Relaxed crystal structures

SmThAl6 (P-6m2), relaxed in r2SCAN:
{"group": "P-6m2", "cell": {"a": 6.484, "c": 4.582}, "sites": [["Sm", "1c", "1/3", "2/3", 0], ["Th", "1f", "2/3", "1/3", 0.5], ["Al", "3j", 0.8607, 0.1393, 0], ["Al", "3k", 0.141, 0.859, 0.5]]}

Sm2Al6H (Amm2), relaxed in r2SCAN:
{"group": "Amm2", "cell": {"a": 4.578, "b": 6.544, "c": 10.966}, "sites": [["Sm", "2a", 0, 0, 0], ["Sm", "2b", 0.5, 0, 0.3191], ["Al", "2a", 0, 0, 0.5175], ["Al", "2b", 0.5, 0, 0.8058], ["Al", "4d", 0, 0.2023, 0.733], ["Al", "4e", 0.5, 0.2056, 0.5882], ["H", "2a", 0, 0, 0.2322]]}

SrSmAl6 (P-6m2), relaxed in r2SCAN:
{"group": "P-6m2", "cell": {"a": 6.647, "c": 4.579}, "sites": [["Sm", "1c", "1/3", "2/3", 0], ["Sr", "1f", "2/3", "1/3", 0.5], ["Al", "3j", 0.8636, 0.1364, 0], ["Al", "3k", 0.1391, 0.8609, 0.5]]}

SrSmAl4 (F-43m), relaxed in r2SCAN:
{"group": "F-43m", "cell": {"a": 8.071}, "sites": [["Sm", "4a", 0, 0, 0], ["Sr", "4c", 0.25, 0.25, 0.25], ["Al", "16e", 0.6254, 0.6254, 0.6254]]}

SmTh2Al6 (P6/mmm), relaxed in r2SCAN:
{"group": "P6/mmm", "cell": {"a": 4.403, "c": 12.538}, "sites": [["Sm", "1a", 0, 0, 0], ["Th", "2e", 0, 0, 0.3317], ["Al", "4h", "1/3", "2/3", 0.1641], ["Al", "2d", "1/3", "2/3", 0.5]]}

Th3Al6H (P3m1), relaxed in r2SCAN:
{"group": "P3m1", "cell": {"a": 4.42, "c": 12.388}, "sites": [["Th", "1a", 0, 0, 0], ["Th", "1a", 0, 0, 0.3306], ["Th", "1a", 0, 0, 0.6638], ["Al", "1b", "1/3", "2/3", 0.1603], ["Al", "1c", "2/3", "1/3", 0.1618], ["Al", "1b", "1/3", "2/3", 0.5039], ["Al", "1c", "2/3", "1/3", 0.4979], ["Al", "1b", "1/3", "2/3", 0.8324], ["Al", "1c", "2/3", "1/3", 0.831], ["H", "1b", "1/3", "2/3", 0.322]]}

LaSmThAl6 (P6mm), relaxed in r2SCAN:
{"group": "P6mm", "cell": {"a": 4.415, "c": 12.82}, "sites": [["Sm", "1a", 0, 0, 0], ["La", "1a", 0, 0, 0.334], ["Th", "1a", 0, 0, 0.675], ["Al", "2b", "1/3", "2/3", 0.1598], ["Al", "2b", "1/3", "2/3", 0.5096], ["Al", "2b", "1/3", "2/3", 0.8391]]}

SrSmThAl6 (P6mm), relaxed in r2SCAN:
{"group": "P6mm", "cell": {"a": 4.424, "c": 13.197}, "sites": [["Sm", "1a", 0, 0, 0], ["Sr", "1a", 0, 0, 0.3375], ["Th", "1a", 0, 0, 0.6836], ["Al", "2b", "1/3", "2/3", 0.1501], ["Al", "2b", "1/3", "2/3", 0.5281], ["Al", "2b", "1/3", "2/3", 0.8434]]}

SrSmThAl6H (P3m1), relaxed in r2SCAN:
{"group": "P3m1", "cell": {"a": 4.467, "c": 12.809}, "sites": [["Sm", "1a", 0, 0, 0], ["Sr", "1a", 0, 0, 0.334], ["Th", "1a", 0, 0, 0.6875], ["Al", "1b", "1/3", "2/3", 0.1519], ["Al", "1c", "2/3", "1/3", 0.1204], ["Al", "1b", "1/3", "2/3", 0.5304], ["Al", "1c", "2/3", "1/3", 0.526], ["Al", "1b", "1/3", "2/3", 0.8419], ["Al", "1c", "2/3", "1/3", 0.8486], ["H", "1b", "1/3", "2/3", 0.2859]]}

La2SmAl6 (P6/mmm), relaxed in r2SCAN:
{"group": "P6/mmm", "cell": {"a": 4.437, "c": 13.112}, "sites": [["La", "2e", 0, 0, 0.3288], ["Sm", "1a", 0, 0, 0], ["Al", "2d", "1/3", "2/3", 0.5], ["Al", "4h", "1/3", "2/3", 0.1578]]}

La2SmAl6 (P6/mmm), relaxed in r2SCAN:
{"group": "P6/mmm", "cell": {"a": 4.607, "c": 11.56}, "sites": [["Sm", "1a", 0, 0, 0], ["La", "2e", 0, 0, 0.3249], ["Al", "4h", "1/3", "2/3", 0.1497], ["Al", "2d", "1/3", "2/3", 0.5]]}

LaSmThAl6 (P6mm), relaxed in PBEsol:
{"group": "P6mm", "cell": {"a": 4.578, "c": 11.095}, "sites": [["Sm", "1a", 0, 0, 0], ["La", "1a", 0, 0, 0.3337], ["Th", "1a", 0, 0, 0.6774], ["Al", "2b", "1/3", "2/3", 0.1563], ["Al", "2b", "1/3", "2/3", 0.509], ["Al", "2b", "1/3", "2/3", 0.8453]]}

LaSmThAl6 (P-6m2), relaxed in r2SCAN:
{"group": "P-6m2", "cell": {"a": 7.669, "c": 4.234}, "sites": [["La", "1a", 0, 0, 0], ["Sm", "1c", "1/3", "2/3", 0], ["Th", "1e", "2/3", "1/3", 0], ["Al", "6m", 0.3351, 0.0002, 0.5]]}

LaSmThAl6 (R3m), relaxed in r2SCAN:
{"group": "R3m", "cell": {"a": 7.939, "c": 11.419}, "sites": [["Sm", "3a", 0, 0, 0], ["La", "3a", 0, 0, 0.3341], ["Th", "3a", 0, 0, 0.6668], ["Al", "18c", 0.3344, 0.0015, 0.167]]}
